Relaxed surfaces of Zr2ZnN (P63/mmc)

Miller indices refer to the conventional cell with roughly a = 3.3 Å, c = 14.0 Å. A slab's termination, or an adsorbate's site, needn't be the most stable one. Unless it was free, the lattice is the bulk crystal's, which may come from another functional.

A (0001) slab with Zn beyond the crystal's formula (2 N, 3 Zn and 4 Zr atoms), relaxed in r2SCAN:
9
Lattice="3.2819 0 0 -1.6409 2.8422 0 0 0 28.9709" pbc="T T F"
Zn 1.641 0.947 7.586
Zr 0 1.895 9.719
N 0 0 10.988
Zr 1.641 0.947 12.226
Zn 0 1.895 14.485
Zr 1.641 0.947 16.745
N 0 0 17.983
Zr 0 1.895 19.252
Zn 1.641 0.947 21.385

A (0001) slab (4 N, 4 Zn and 8 Zr atoms), relaxed in r2SCAN:
16
Lattice="3.2819 0 0 0 5.6844 0 0 0 28.9709" pbc="T T F"
Zn 1.641 4.459 7.668
Zr 1.641 0.994 9.705
Zr 0 3.823 9.771
N 0 0.053 11.013
N 1.641 2.869 11.052
Zr 0 1.928 12.238
Zr 1.641 4.783 12.252
Zn 1.641 0.987 14.486
Zn 0 3.829 14.485
Zr 0 1.94 16.719
Zr 1.641 4.771 16.733
N 0 0.027 17.919
N 1.641 2.895 17.958
Zr 1.641 0.98 19.2
Zr 0 3.837 19.266
Zn 0 1.616 21.303

A (0001) slab with NZr2 beyond the crystal's formula (3 N, 2 Zn and 6 Zr atoms), relaxed in r2SCAN:
11
Lattice="3.2819 0 0 -1.6409 2.8422 0 0 0 31.4434" pbc="T T F"
Zr 1.641 0.947 7.499
N 0 0 8.768
Zr 0 1.895 9.971
Zn 1.641 0.947 12.23
Zr 0 1.895 14.485
N 0 0 15.722
Zr 1.641 0.947 16.959
Zn 0 1.895 19.213
Zr 1.641 0.947 21.473
N 0 0 22.675
Zr 0 1.895 23.945
